Relaxed structures from a DFT study of HCl adsorbed on bare TaC(100)

They can include metastable forms and reference structures, such as a clean host or a free molecule. Learned potentials proposed many of the starting structures, and made any amorphous part.

A slab (C52ClHTa52), relaxed in r2SCAN+rVV10 with the first 52 atoms held:
106
Lattice="11.3545 0 0 0 11.3545 0 0 0 24" pbc="T T F"
C 0 0 5
Ta 2.184 0.437 5
C 4.367 0.873 5
Ta 6.551 1.31 5
C 8.734 1.747 5
Ta 10.918 2.184 5
C 1.747 2.62 5
Ta 3.93 3.057 5
C 6.114 3.494 5
Ta 8.298 3.93 5
C 10.481 4.367 5
Ta 1.31 4.804 5
C 3.494 5.241 5
Ta 5.677 5.677 5
C 7.861 6.114 5
Ta 10.044 6.551 5
C 0.873 6.987 5
Ta 3.057 7.424 5
C 5.241 7.861 5
Ta 7.424 8.298 5
C 9.608 8.734 5
Ta 0.437 9.171 5
C 2.62 9.608 5
Ta 4.804 10.044 5
C 6.987 10.481 5
Ta 9.171 10.918 5
Ta 0 0 7.227
C 2.184 0.437 7.227
Ta 4.367 0.873 7.227
C 6.551 1.31 7.227
Ta 8.734 1.747 7.227
C 10.918 2.184 7.227
Ta 1.747 2.62 7.227
C 3.93 3.057 7.227
Ta 6.114 3.494 7.227
C 8.298 3.93 7.227
Ta 10.481 4.367 7.227
C 1.31 4.804 7.227
Ta 3.494 5.241 7.227
C 5.677 5.677 7.227
Ta 7.861 6.114 7.227
C 10.044 6.551 7.227
Ta 0.873 6.987 7.227
C 3.057 7.424 7.227
Ta 5.241 7.861 7.227
C 7.424 8.298 7.227
Ta 9.608 8.734 7.227
C 0.437 9.171 7.227
Ta 2.62 9.608 7.227
C 4.804 10.044 7.227
Ta 6.987 10.481 7.227
C 9.171 10.918 7.227
Ta 2.183 0.439 9.386
Ta 6.548 1.313 9.378
Ta 10.923 2.18 9.395
Ta 3.928 3.052 9.387
Ta 8.287 3.975 9.404
Ta 1.304 4.801 9.385
Ta 5.713 5.686 9.401
Ta 10.009 6.543 9.416
Ta 3.057 7.425 9.392
Ta 7.435 8.254 9.402
Ta 0.441 9.174 9.388
Ta 4.8 10.052 9.384
Ta 9.177 10.909 9.394
C 0.001 0.001 9.468
C 4.369 0.874 9.471
C 8.732 1.751 9.468
C 1.748 2.622 9.471
C 6.111 3.492 9.471
C 10.479 4.363 9.473
C 3.5 5.241 9.467
C 7.862 6.115 9.492
C 0.866 6.984 9.466
C 5.24 7.865 9.47
C 9.611 8.732 9.471
C 2.621 9.608 9.471
C 6.989 10.475 9.47
Ta 0.007 0.017 11.535
Ta 4.369 0.87 11.535
Ta 8.725 1.728 11.53
Ta 1.765 2.619 11.536
Ta 6.103 3.467 11.535
Ta 10.495 4.292 11.528
Ta 3.506 5.235 11.527
Ta 0.953 7.001 11.517
Ta 5.217 7.883 11.536
Ta 9.605 8.803 11.527
Ta 2.622 9.623 11.535
Ta 6.978 10.486 11.529
C 2.185 0.435 11.716
C 6.549 1.313 11.71
C 10.917 2.179 11.732
C 3.926 3.057 11.716
C 8.298 3.918 11.676
C 1.309 4.802 11.706
C 5.663 5.674 11.698
Ta 7.759 6.097 11.722
C 3.067 7.425 11.735
C 7.423 8.315 11.676
C 0.444 9.17 11.709
C 4.807 10.048 11.713
C 9.17 10.921 11.729
C 10.082 6.561 11.784
H 9.969 6.495 12.89
Cl 7.863 6.119 14.156

A slab (C52ClHTa52), relaxed in r2SCAN+rVV10 with the first 52 atoms held:
106
Lattice="11.3545 0 0 0 11.3545 0 0 0 24" pbc="T T F"
C 0 0 5
Ta 2.184 0.437 5
C 4.367 0.873 5
Ta 6.551 1.31 5
C 8.734 1.747 5
Ta 10.918 2.184 5
C 1.747 2.62 5
Ta 3.93 3.057 5
C 6.114 3.494 5
Ta 8.298 3.93 5
C 10.481 4.367 5
Ta 1.31 4.804 5
C 3.494 5.241 5
Ta 5.677 5.677 5
C 7.861 6.114 5
Ta 10.044 6.551 5
C 0.873 6.987 5
Ta 3.057 7.424 5
C 5.241 7.861 5
Ta 7.424 8.298 5
C 9.608 8.734 5
Ta 0.437 9.171 5
C 2.62 9.608 5
Ta 4.804 10.044 5
C 6.987 10.481 5
Ta 9.171 10.918 5
Ta 0 0 7.227
C 2.184 0.437 7.227
Ta 4.367 0.873 7.227
C 6.551 1.31 7.227
Ta 8.734 1.747 7.227
C 10.918 2.184 7.227
Ta 1.747 2.62 7.227
C 3.93 3.057 7.227
Ta 6.114 3.494 7.227
C 8.298 3.93 7.227
Ta 10.481 4.367 7.227
C 1.31 4.804 7.227
Ta 3.494 5.241 7.227
C 5.677 5.677 7.227
Ta 7.861 6.114 7.227
C 10.044 6.551 7.227
Ta 0.873 6.987 7.227
C 3.057 7.424 7.227
Ta 5.241 7.861 7.227
C 7.424 8.298 7.227
Ta 9.608 8.734 7.227
C 0.437 9.171 7.227
Ta 2.62 9.608 7.227
C 4.804 10.044 7.227
Ta 6.987 10.481 7.227
C 9.171 10.918 7.227
Ta 2.184 0.438 9.393
Ta 6.561 1.267 9.402
Ta 10.922 2.187 9.388
Ta 3.926 3.064 9.384
Ta 8.303 3.922 9.393
Ta 1.31 4.806 9.385
Ta 5.675 5.681 9.378
Ta 10.049 6.548 9.396
Ta 3.054 7.419 9.387
Ta 7.413 8.342 9.404
Ta 0.43 9.168 9.384
Ta 4.84 10.053 9.401
Ta 9.136 10.909 9.415
C 4.366 0.878 9.47
C 8.738 1.745 9.472
C 1.748 2.621 9.471
C 6.116 3.487 9.47
C 10.482 4.368 9.468
C 3.495 5.241 9.471
C 7.859 6.119 9.468
C 0.875 6.989 9.471
C 5.238 7.859 9.472
C 9.605 8.731 9.472
C 2.627 9.608 9.467
C 6.988 10.482 9.492
C 11.347 11.351 9.466
Ta 0.08 0.012 11.517
Ta 4.343 0.895 11.536
Ta 8.731 1.816 11.527
Ta 1.749 2.635 11.535
Ta 6.104 3.499 11.529
Ta 10.489 4.385 11.535
Ta 3.495 5.237 11.535
Ta 7.852 6.096 11.53
Ta 0.892 6.986 11.536
Ta 5.23 7.834 11.535
Ta 9.622 8.661 11.527
Ta 2.633 9.601 11.527
C 2.193 0.437 11.735
C 6.55 1.327 11.676
C 10.925 2.182 11.709
C 3.934 3.06 11.713
C 8.296 3.933 11.728
C 1.312 4.802 11.716
C 5.676 5.68 11.71
C 10.043 6.546 11.733
C 3.053 7.423 11.716
C 7.425 8.285 11.675
C 0.436 9.168 11.706
C 4.789 10.041 11.698
Ta 6.886 10.464 11.722
C 9.209 10.927 11.788
H 9.096 10.876 12.894
Cl 6.984 10.483 14.156

A slab (C52ClHTa52), relaxed in r2SCAN+rVV10 with the first 52 atoms held:
106
Lattice="11.3545 0 0 0 11.3545 0 0 0 24" pbc="T T F"
C 0 0 5
Ta 2.184 0.437 5
C 4.367 0.873 5
Ta 6.551 1.31 5
C 8.734 1.747 5
Ta 10.918 2.184 5
C 1.747 2.62 5
Ta 3.93 3.057 5
C 6.114 3.494 5
Ta 8.298 3.93 5
C 10.481 4.367 5
Ta 1.31 4.804 5
C 3.494 5.241 5
Ta 5.677 5.677 5
C 7.861 6.114 5
Ta 10.044 6.551 5
C 0.873 6.987 5
Ta 3.057 7.424 5
C 5.241 7.861 5
Ta 7.424 8.298 5
C 9.608 8.734 5
Ta 0.437 9.171 5
C 2.62 9.608 5
Ta 4.804 10.044 5
C 6.987 10.481 5
Ta 9.171 10.918 5
Ta 0 0 7.227
C 2.184 0.437 7.227
Ta 4.367 0.873 7.227
C 6.551 1.31 7.227
Ta 8.734 1.747 7.227
C 10.918 2.184 7.227
Ta 1.747 2.62 7.227
C 3.93 3.057 7.227
Ta 6.114 3.494 7.227
C 8.298 3.93 7.227
Ta 10.481 4.367 7.227
C 1.31 4.804 7.227
Ta 3.494 5.241 7.227
C 5.677 5.677 7.227
Ta 7.861 6.114 7.227
C 10.044 6.551 7.227
Ta 0.873 6.987 7.227
C 3.057 7.424 7.227
Ta 5.241 7.861 7.227
C 7.424 8.298 7.227
Ta 9.608 8.734 7.227
C 0.437 9.171 7.227
Ta 2.62 9.608 7.227
C 4.804 10.044 7.227
Ta 6.987 10.481 7.227
C 9.171 10.918 7.227
Ta 2.183 0.437 9.39
Ta 6.551 1.31 9.388
Ta 10.918 2.183 9.388
Ta 3.931 3.058 9.388
Ta 8.298 3.93 9.389
Ta 1.311 4.804 9.388
Ta 5.677 5.677 9.388
Ta 10.044 6.552 9.39
Ta 3.057 7.424 9.388
Ta 7.424 8.298 9.388
Ta 0.436 9.171 9.388
Ta 4.805 10.044 9.389
Ta 9.171 10.916 9.399
C 0.001 0 9.473
C 4.367 0.874 9.475
C 8.734 1.748 9.474
C 1.747 2.621 9.475
C 6.114 3.494 9.475
C 10.481 4.367 9.475
C 3.494 5.241 9.475
C 7.861 6.114 9.475
C 0.874 6.987 9.475
C 5.24 7.861 9.475
C 9.608 8.733 9.473
C 2.62 9.607 9.475
C 6.986 10.481 9.474
Ta 0.011 0.002 11.537
Ta 4.364 0.875 11.538
Ta 8.732 1.757 11.537
Ta 1.748 2.623 11.538
Ta 6.112 3.494 11.538
Ta 10.482 4.369 11.538
Ta 3.494 5.241 11.538
Ta 7.859 6.111 11.538
Ta 0.876 6.986 11.538
Ta 5.24 7.859 11.538
Ta 9.61 8.722 11.537
Ta 2.623 9.606 11.538
Ta 6.976 10.48 11.537
C 2.183 0.436 11.716
C 6.551 1.31 11.713
C 10.918 2.183 11.713
C 3.931 3.057 11.716
C 8.298 3.93 11.716
C 1.31 4.803 11.716
C 5.677 5.678 11.716
C 10.044 6.55 11.716
C 3.057 7.424 11.716
C 7.424 8.297 11.712
C 0.437 9.17 11.712
C 4.804 10.044 11.716
C 9.171 10.919 11.72
H 9.201 10.841 13.621
Cl 9.234 10.768 14.951

A slab (C52ClHTa52), relaxed in r2SCAN+rVV10 with the first 52 atoms held:
106
Lattice="11.3545 0 0 0 11.3545 0 0 0 24" pbc="T T F"
C 0 0 5
Ta 2.184 0.437 5
C 4.367 0.873 5
Ta 6.551 1.31 5
C 8.734 1.747 5
Ta 10.918 2.184 5
C 1.747 2.62 5
Ta 3.93 3.057 5
C 6.114 3.494 5
Ta 8.298 3.93 5
C 10.481 4.367 5
Ta 1.31 4.804 5
C 3.494 5.241 5
Ta 5.677 5.677 5
C 7.861 6.114 5
Ta 10.044 6.551 5
C 0.873 6.987 5
Ta 3.057 7.424 5
C 5.241 7.861 5
Ta 7.424 8.298 5
C 9.608 8.734 5
Ta 0.437 9.171 5
C 2.62 9.608 5
Ta 4.804 10.044 5
C 6.987 10.481 5
Ta 9.171 10.918 5
Ta 0 0 7.227
C 2.184 0.437 7.227
Ta 4.367 0.873 7.227
C 6.551 1.31 7.227
Ta 8.734 1.747 7.227
C 10.918 2.184 7.227
Ta 1.747 2.62 7.227
C 3.93 3.057 7.227
Ta 6.114 3.494 7.227
C 8.298 3.93 7.227
Ta 10.481 4.367 7.227
C 1.31 4.804 7.227
Ta 3.494 5.241 7.227
C 5.677 5.677 7.227
Ta 7.861 6.114 7.227
C 10.044 6.551 7.227
Ta 0.873 6.987 7.227
C 3.057 7.424 7.227
Ta 5.241 7.861 7.227
C 7.424 8.298 7.227
Ta 9.608 8.734 7.227
C 0.437 9.171 7.227
Ta 2.62 9.608 7.227
C 4.804 10.044 7.227
Ta 6.987 10.481 7.227
C 9.171 10.918 7.227
Ta 2.14 0.426 9.402
Ta 6.554 1.313 9.378
Ta 10.927 2.148 9.401
Ta 3.938 3.061 9.384
Ta 8.292 3.934 9.387
Ta 1.311 4.804 9.392
Ta 5.679 5.678 9.385
Ta 10.042 6.557 9.385
Ta 3.06 7.42 9.388
Ta 7.421 8.293 9.396
Ta 0.428 9.206 9.415
Ta 4.795 10.039 9.393
Ta 9.215 10.928 9.403
C 0.001 -0.001 9.492
C 4.361 0.872 9.47
C 8.733 1.749 9.471
C 1.751 2.621 9.47
C 6.114 3.492 9.471
C 10.482 4.361 9.467
C 3.494 5.24 9.471
C 7.862 6.113 9.471
C 0.87 6.995 9.466
C 5.241 7.86 9.468
C 9.604 8.737 9.472
C 2.618 9.604 9.472
C 6.992 10.483 9.468
Ta 4.372 0.883 11.529
Ta 8.707 1.757 11.535
Ta 1.769 2.644 11.536
Ta 6.11 3.492 11.535
Ta 10.475 4.355 11.527
Ta 3.508 5.239 11.535
Ta 7.859 6.096 11.536
Ta 0.886 6.908 11.517
Ta 5.258 7.853 11.535
Ta 9.534 8.72 11.527
Ta 2.689 9.611 11.527
Ta 6.969 10.49 11.53
Ta 11.338 0.101 11.722
C 2.2 0.438 11.676
C 6.553 1.312 11.71
C 10.914 2.198 11.698
C 3.934 3.054 11.713
C 8.297 3.934 11.716
C 1.311 4.794 11.735
C 5.676 5.676 11.716
C 10.042 6.551 11.706
C 3.056 7.417 11.709
C 7.419 8.299 11.733
C 4.807 10.045 11.728
C 9.158 10.917 11.675
C 0.446 9.133 11.788
H 0.389 9.245 12.894
Cl 0.001 0.003 14.156

A slab (C52ClHTa52), relaxed in r2SCAN+rVV10 with the first 52 atoms held:
106
Lattice="11.3545 0 0 0 11.3545 0 0 0 24" pbc="T T F"
C 0 0 5
Ta 2.184 0.437 5
C 4.367 0.873 5
Ta 6.551 1.31 5
C 8.734 1.747 5
Ta 10.918 2.184 5
C 1.747 2.62 5
Ta 3.93 3.057 5
C 6.114 3.494 5
Ta 8.298 3.93 5
C 10.481 4.367 5
Ta 1.31 4.804 5
C 3.494 5.241 5
Ta 5.677 5.677 5
C 7.861 6.114 5
Ta 10.044 6.551 5
C 0.873 6.987 5
Ta 3.057 7.424 5
C 5.241 7.861 5
Ta 7.424 8.298 5
C 9.608 8.734 5
Ta 0.437 9.171 5
C 2.62 9.608 5
Ta 4.804 10.044 5
C 6.987 10.481 5
Ta 9.171 10.918 5
Ta 0 0 7.227
C 2.184 0.437 7.227
Ta 4.367 0.873 7.227
C 6.551 1.31 7.227
Ta 8.734 1.747 7.227
C 10.918 2.184 7.227
Ta 1.747 2.62 7.227
C 3.93 3.057 7.227
Ta 6.114 3.494 7.227
C 8.298 3.93 7.227
Ta 10.481 4.367 7.227
C 1.31 4.804 7.227
Ta 3.494 5.241 7.227
C 5.677 5.677 7.227
Ta 7.861 6.114 7.227
C 10.044 6.551 7.227
Ta 0.873 6.987 7.227
C 3.057 7.424 7.227
Ta 5.241 7.861 7.227
C 7.424 8.298 7.227
Ta 9.608 8.734 7.227
C 0.437 9.171 7.227
Ta 2.62 9.608 7.227
C 4.804 10.044 7.227
Ta 6.987 10.481 7.227
C 9.171 10.918 7.227
Ta 2.186 0.43 9.385
Ta 6.549 1.31 9.385
Ta 10.917 2.184 9.392
Ta 3.936 3.054 9.387
Ta 8.29 3.927 9.384
Ta 1.301 4.84 9.401
Ta 5.674 5.674 9.378
Ta 10.088 6.561 9.402
Ta 3.013 7.413 9.403
Ta 7.433 8.303 9.393
Ta 0.446 9.136 9.415
Ta 4.807 10.049 9.396
Ta 9.168 10.922 9.388
C 4.366 0.875 9.471
C 8.733 1.748 9.471
C 1.746 2.627 9.467
C 6.114 3.495 9.471
C 10.476 4.366 9.47
C 3.495 5.238 9.472
C 7.867 6.116 9.47
C 0.872 6.988 9.492
C 5.236 7.859 9.468
C 9.61 8.738 9.471
C 2.624 9.605 9.472
C 6.987 10.482 9.468
C 0.003 11.347 9.466
Ta 11.341 0.08 11.517
Ta 4.369 0.892 11.536
Ta 8.719 1.749 11.535
Ta 1.753 2.633 11.527
Ta 6.117 3.495 11.535
Ta 10.46 4.343 11.536
Ta 3.52 5.23 11.535
Ta 7.856 6.104 11.529
Ta 5.259 7.851 11.53
Ta 9.54 8.731 11.527
Ta 2.695 9.622 11.527
Ta 6.97 10.488 11.535
C 2.186 0.436 11.706
C 6.552 1.312 11.716
C 10.917 2.193 11.735
C 3.931 3.053 11.716
C 8.294 3.934 11.713
C 1.314 4.789 11.699
C 5.675 5.676 11.71
C 10.027 6.55 11.675
Ta 0.89 6.886 11.722
C 3.07 7.425 11.675
C 7.421 8.297 11.729
C 4.808 10.043 11.732
C 9.172 10.925 11.709
C 0.425 9.208 11.788
H 0.504 9.104 12.894
Cl 0.874 6.987 14.156

A slab (C52ClHTa52), relaxed in r2SCAN+rVV10 with the first 52 atoms held:
106
Lattice="11.3545 0 0 0 11.3545 0 0 0 24" pbc="T T F"
C 0 0 5
Ta 2.184 0.437 5
C 4.367 0.873 5
Ta 6.551 1.31 5
C 8.734 1.747 5
Ta 10.918 2.184 5
C 1.747 2.62 5
Ta 3.93 3.057 5
C 6.114 3.494 5
Ta 8.298 3.93 5
C 10.481 4.367 5
Ta 1.31 4.804 5
C 3.494 5.241 5
Ta 5.677 5.677 5
C 7.861 6.114 5
Ta 10.044 6.551 5
C 0.873 6.987 5
Ta 3.057 7.424 5
C 5.241 7.861 5
Ta 7.424 8.298 5
C 9.608 8.734 5
Ta 0.437 9.171 5
C 2.62 9.608 5
Ta 4.804 10.044 5
C 6.987 10.481 5
Ta 9.171 10.918 5
Ta 0 0 7.227
C 2.184 0.437 7.227
Ta 4.367 0.873 7.227
C 6.551 1.31 7.227
Ta 8.734 1.747 7.227
C 10.918 2.184 7.227
Ta 1.747 2.62 7.227
C 3.93 3.057 7.227
Ta 6.114 3.494 7.227
C 8.298 3.93 7.227
Ta 10.481 4.367 7.227
C 1.31 4.804 7.227
Ta 3.494 5.241 7.227
C 5.677 5.677 7.227
Ta 7.861 6.114 7.227
C 10.044 6.551 7.227
Ta 0.873 6.987 7.227
C 3.057 7.424 7.227
Ta 5.241 7.861 7.227
C 7.424 8.298 7.227
Ta 9.608 8.734 7.227
C 0.437 9.171 7.227
Ta 2.62 9.608 7.227
C 4.804 10.044 7.227
Ta 6.987 10.481 7.227
C 9.171 10.918 7.227
Ta 2.191 0.44 9.384
Ta 6.546 1.313 9.387
Ta 10.919 2.184 9.392
Ta 3.933 3.057 9.385
Ta 8.295 3.937 9.385
Ta 1.313 4.8 9.388
Ta 5.674 5.672 9.395
Ta 10.035 6.586 9.415
Ta 3.047 7.418 9.394
Ta 7.468 8.309 9.404
Ta 0.393 9.16 9.402
Ta 4.807 10.047 9.378
Ta 9.18 10.882 9.401
C 0.005 0.001 9.47
C 4.368 0.872 9.471
C 8.735 1.74 9.467
C 1.748 2.619 9.471
C 6.115 3.492 9.471
C 10.477 4.374 9.466
C 3.494 5.24 9.467
C 7.856 6.117 9.473
C 0.871 6.984 9.471
C 5.245 7.863 9.469
C 9.608 8.733 9.492
C 2.614 9.605 9.47
C 6.986 10.484 9.471
Ta 0.023 0.024 11.535
Ta 4.364 0.872 11.535
Ta 8.729 1.735 11.527
Ta 1.763 2.618 11.535
Ta 6.113 3.475 11.536
Ta 10.495 4.288 11.517
Ta 3.511 5.234 11.535
Ta 7.785 6.099 11.528
Ta 0.941 6.99 11.528
Ta 5.222 7.871 11.53
Ta 2.626 9.617 11.529
Ta 6.961 10.492 11.535
C 2.187 0.433 11.713
C 6.55 1.314 11.716
C 10.919 2.174 11.735
C 3.929 3.056 11.716
C 8.296 3.931 11.707
C 1.31 4.796 11.708
C 5.673 5.678 11.73
C 3.06 7.425 11.729
C 7.412 8.297 11.676
Ta 9.591 8.836 11.723
C 0.454 9.172 11.676
C 4.807 10.046 11.71
C 9.168 10.932 11.698
C 10.057 6.513 11.788
H 9.959 6.62 12.892
Cl 9.608 8.739 14.157

A slab (C52ClHTa52), relaxed in r2SCAN+rVV10 with the first 52 atoms held:
106
Lattice="11.3545 0 0 0 11.3545 0 0 0 24" pbc="T T F"
C 0 0 5
Ta 2.184 0.437 5
C 4.367 0.873 5
Ta 6.551 1.31 5
C 8.734 1.747 5
Ta 10.918 2.184 5
C 1.747 2.62 5
Ta 3.93 3.057 5
C 6.114 3.494 5
Ta 8.298 3.93 5
C 10.481 4.367 5
Ta 1.31 4.804 5
C 3.494 5.241 5
Ta 5.677 5.677 5
C 7.861 6.114 5
Ta 10.044 6.551 5
C 0.873 6.987 5
Ta 3.057 7.424 5
C 5.241 7.861 5
Ta 7.424 8.298 5
C 9.608 8.734 5
Ta 0.437 9.171 5
C 2.62 9.608 5
Ta 4.804 10.044 5
C 6.987 10.481 5
Ta 9.171 10.918 5
Ta 0 0 7.227
C 2.184 0.437 7.227
Ta 4.367 0.873 7.227
C 6.551 1.31 7.227
Ta 8.734 1.747 7.227
C 10.918 2.184 7.227
Ta 1.747 2.62 7.227
C 3.93 3.057 7.227
Ta 6.114 3.494 7.227
C 8.298 3.93 7.227
Ta 10.481 4.367 7.227
C 1.31 4.804 7.227
Ta 3.494 5.241 7.227
C 5.677 5.677 7.227
Ta 7.861 6.114 7.227
C 10.044 6.551 7.227
Ta 0.873 6.987 7.227
C 3.057 7.424 7.227
Ta 5.241 7.861 7.227
C 7.424 8.298 7.227
Ta 9.608 8.734 7.227
C 0.437 9.171 7.227
Ta 2.62 9.608 7.227
C 4.804 10.044 7.227
Ta 6.987 10.481 7.227
C 9.171 10.918 7.227
Ta 2.186 0.441 9.398
Ta 6.548 1.314 9.389
Ta 10.921 2.176 9.384
Ta 3.929 3.057 9.385
Ta 8.298 3.931 9.393
Ta 1.316 4.801 9.386
Ta 5.671 5.673 9.384
Ta 10.036 6.587 9.401
Ta 3.054 7.421 9.378
Ta 7.467 8.308 9.402
Ta 0.392 9.161 9.404
Ta 4.811 10.05 9.392
Ta 9.179 10.883 9.413
C 4.366 0.874 9.468
C 8.738 1.74 9.466
C 1.746 2.621 9.471
C 6.114 3.494 9.471
C 10.481 4.374 9.467
C 3.494 5.242 9.471
C 7.857 6.113 9.47
C 0.875 6.985 9.472
C 5.247 7.862 9.47
C 9.606 8.735 9.492
C 2.615 9.605 9.468
C 6.988 10.484 9.473
C 0.003 11.352 9.471
Ta 0.071 0.014 11.528
Ta 4.35 0.881 11.536
Ta 8.724 1.827 11.517
Ta 1.749 2.637 11.536
Ta 6.1 3.496 11.536
Ta 10.488 4.38 11.526
Ta 3.498 5.241 11.535
Ta 7.84 6.09 11.536
Ta 0.9 6.977 11.535
Ta 5.236 7.849 11.529
Ta 2.638 9.599 11.529
Ta 6.916 10.476 11.527
C 2.189 0.436 11.735
C 6.553 1.316 11.711
C 10.921 2.183 11.705
C 3.933 3.058 11.716
C 8.297 3.94 11.734
C 1.311 4.8 11.715
C 5.674 5.681 11.713
C 10.048 6.536 11.699
C 3.055 7.422 11.711
C 7.408 8.297 11.676
Ta 9.626 8.634 11.722
C 0.45 9.171 11.675
C 4.802 10.043 11.726
C 9.166 10.956 11.788
H 9.152 10.84 12.895
Cl 9.604 8.732 14.156

A slab (C52ClHTa52), relaxed in r2SCAN+rVV10 with the first 52 atoms held:
106
Lattice="11.3545 0 0 0 11.3545 0 0 0 24" pbc="T T F"
C 0 0 5
Ta 2.184 0.437 5
C 4.367 0.873 5
Ta 6.551 1.31 5
C 8.734 1.747 5
Ta 10.918 2.184 5
C 1.747 2.62 5
Ta 3.93 3.057 5
C 6.114 3.494 5
Ta 8.298 3.93 5
C 10.481 4.367 5
Ta 1.31 4.804 5
C 3.494 5.241 5
Ta 5.677 5.677 5
C 7.861 6.114 5
Ta 10.044 6.551 5
C 0.873 6.987 5
Ta 3.057 7.424 5
C 5.241 7.861 5
Ta 7.424 8.298 5
C 9.608 8.734 5
Ta 0.437 9.171 5
C 2.62 9.608 5
Ta 4.804 10.044 5
C 6.987 10.481 5
Ta 9.171 10.918 5
Ta 0 0 7.227
C 2.184 0.437 7.227
Ta 4.367 0.873 7.227
C 6.551 1.31 7.227
Ta 8.734 1.747 7.227
C 10.918 2.184 7.227
Ta 1.747 2.62 7.227
C 3.93 3.057 7.227
Ta 6.114 3.494 7.227
C 8.298 3.93 7.227
Ta 10.481 4.367 7.227
C 1.31 4.804 7.227
Ta 3.494 5.241 7.227
C 5.677 5.677 7.227
Ta 7.861 6.114 7.227
C 10.044 6.551 7.227
Ta 0.873 6.987 7.227
C 3.057 7.424 7.227
Ta 5.241 7.861 7.227
C 7.424 8.298 7.227
Ta 9.608 8.734 7.227
C 0.437 9.171 7.227
Ta 2.62 9.608 7.227
C 4.804 10.044 7.227
Ta 6.987 10.481 7.227
C 9.171 10.918 7.227
Ta 2.139 0.426 9.404
Ta 6.559 1.316 9.393
Ta 10.927 2.148 9.415
Ta 3.934 3.062 9.396
Ta 8.295 3.934 9.388
Ta 1.313 4.797 9.385
Ta 5.675 5.677 9.385
Ta 10.043 6.551 9.392
Ta 3.062 7.421 9.387
Ta 7.417 8.294 9.384
Ta 0.428 9.207 9.401
Ta 4.801 10.041 9.378
Ta 9.214 10.929 9.402
C -0.001 0.001 9.492
C 4.363 0.871 9.468
C 8.737 1.75 9.471
C 1.751 2.618 9.473
C 6.113 3.494 9.468
C 10.485 4.36 9.466
C 3.492 5.242 9.471
C 7.86 6.115 9.471
C 0.873 6.994 9.467
C 5.24 7.863 9.471
C 9.603 8.733 9.47
C 2.622 9.605 9.472
C 6.994 10.483 9.47
Ta 4.386 0.864 11.53
Ta 8.665 1.744 11.527
Ta 1.821 2.635 11.528
Ta 6.097 3.501 11.535
Ta 10.468 4.447 11.517
Ta 3.495 5.259 11.536
Ta 7.846 6.116 11.535
Ta 0.879 7 11.527
Ta 5.244 7.862 11.535
Ta 9.586 8.71 11.536
Ta 2.647 9.597 11.535
Ta 6.982 10.471 11.529
C 2.196 0.437 11.676
C 6.548 1.309 11.729
C 3.935 3.056 11.732
C 8.299 3.938 11.709
C 1.312 4.803 11.706
C 5.679 5.679 11.716
C 10.043 6.56 11.735
C 3.058 7.42 11.716
C 7.421 8.301 11.713
C 0.44 9.156 11.698
C 4.801 10.043 11.71
C 9.154 10.917 11.676
Ta 0.017 11.253 11.722
C 10.907 2.221 11.786
H 10.977 2.112 12.892
Cl 11.353 0 14.157

A slab (C52ClHTa52), relaxed in r2SCAN+rVV10 with the first 52 atoms held:
106
Lattice="11.3545 0 0 0 11.3545 0 0 0 24" pbc="T T F"
C 0 0 5
Ta 2.184 0.437 5
C 4.367 0.873 5
Ta 6.551 1.31 5
C 8.734 1.747 5
Ta 10.918 2.184 5
C 1.747 2.62 5
Ta 3.93 3.057 5
C 6.114 3.494 5
Ta 8.298 3.93 5
C 10.481 4.367 5
Ta 1.31 4.804 5
C 3.494 5.241 5
Ta 5.677 5.677 5
C 7.861 6.114 5
Ta 10.044 6.551 5
C 0.873 6.987 5
Ta 3.057 7.424 5
C 5.241 7.861 5
Ta 7.424 8.298 5
C 9.608 8.734 5
Ta 0.437 9.171 5
C 2.62 9.608 5
Ta 4.804 10.044 5
C 6.987 10.481 5
Ta 9.171 10.918 5
Ta 0 0 7.227
C 2.184 0.437 7.227
Ta 4.367 0.873 7.227
C 6.551 1.31 7.227
Ta 8.734 1.747 7.227
C 10.918 2.184 7.227
Ta 1.747 2.62 7.227
C 3.93 3.057 7.227
Ta 6.114 3.494 7.227
C 8.298 3.93 7.227
Ta 10.481 4.367 7.227
C 1.31 4.804 7.227
Ta 3.494 5.241 7.227
C 5.677 5.677 7.227
Ta 7.861 6.114 7.227
C 10.044 6.551 7.227
Ta 0.873 6.987 7.227
C 3.057 7.424 7.227
Ta 5.241 7.861 7.227
C 7.424 8.298 7.227
Ta 9.608 8.734 7.227
C 0.437 9.171 7.227
Ta 2.62 9.608 7.227
C 4.804 10.044 7.227
Ta 6.987 10.481 7.227
C 9.171 10.918 7.227
Ta 2.194 0.394 9.402
Ta 6.555 1.313 9.388
Ta 10.914 2.191 9.384
Ta 3.936 3.049 9.393
Ta 8.297 3.932 9.385
Ta 1.307 4.807 9.378
Ta 5.682 5.675 9.397
Ta 10.041 6.545 9.387
Ta 3.046 7.469 9.404
Ta 7.417 8.295 9.384
Ta 0.473 9.18 9.401
Ta 4.769 10.036 9.415
Ta 9.171 10.918 9.392
C -0.001 0.005 9.47
C 4.37 0.872 9.472
C 8.735 1.747 9.471
C 1.749 2.614 9.47
C 6.115 3.495 9.468
C 10.483 4.367 9.471
C 3.491 5.245 9.468
C 7.862 6.115 9.471
C 0.871 6.986 9.471
C 5.238 7.857 9.472
C 9.614 8.735 9.467
C 2.621 9.609 9.492
C 6.98 10.478 9.466
Ta 11.331 0.022 11.536
Ta 4.364 0.944 11.527
Ta 8.736 1.761 11.535
Ta 1.736 2.626 11.529
Ta 6.122 3.511 11.535
Ta 10.482 4.363 11.535
Ta 3.485 5.222 11.529
Ta 7.879 6.112 11.536
Ta 0.863 6.96 11.535
Ta 5.255 7.788 11.527
Ta 9.62 8.728 11.526
Ta 7.067 10.493 11.517
C 2.183 0.453 11.676
C 6.558 1.309 11.71
C 10.921 2.187 11.713
C 3.929 3.06 11.728
C 8.299 3.929 11.716
C 1.308 4.806 11.711
C 5.676 5.672 11.733
C 10.041 6.55 11.716
C 3.057 7.411 11.675
C 7.424 8.295 11.706
C 0.422 9.167 11.698
Ta 2.519 9.59 11.722
C 9.181 10.918 11.735
C 4.842 10.053 11.787
H 4.721 10.015 12.893
Cl 2.617 9.61 14.157
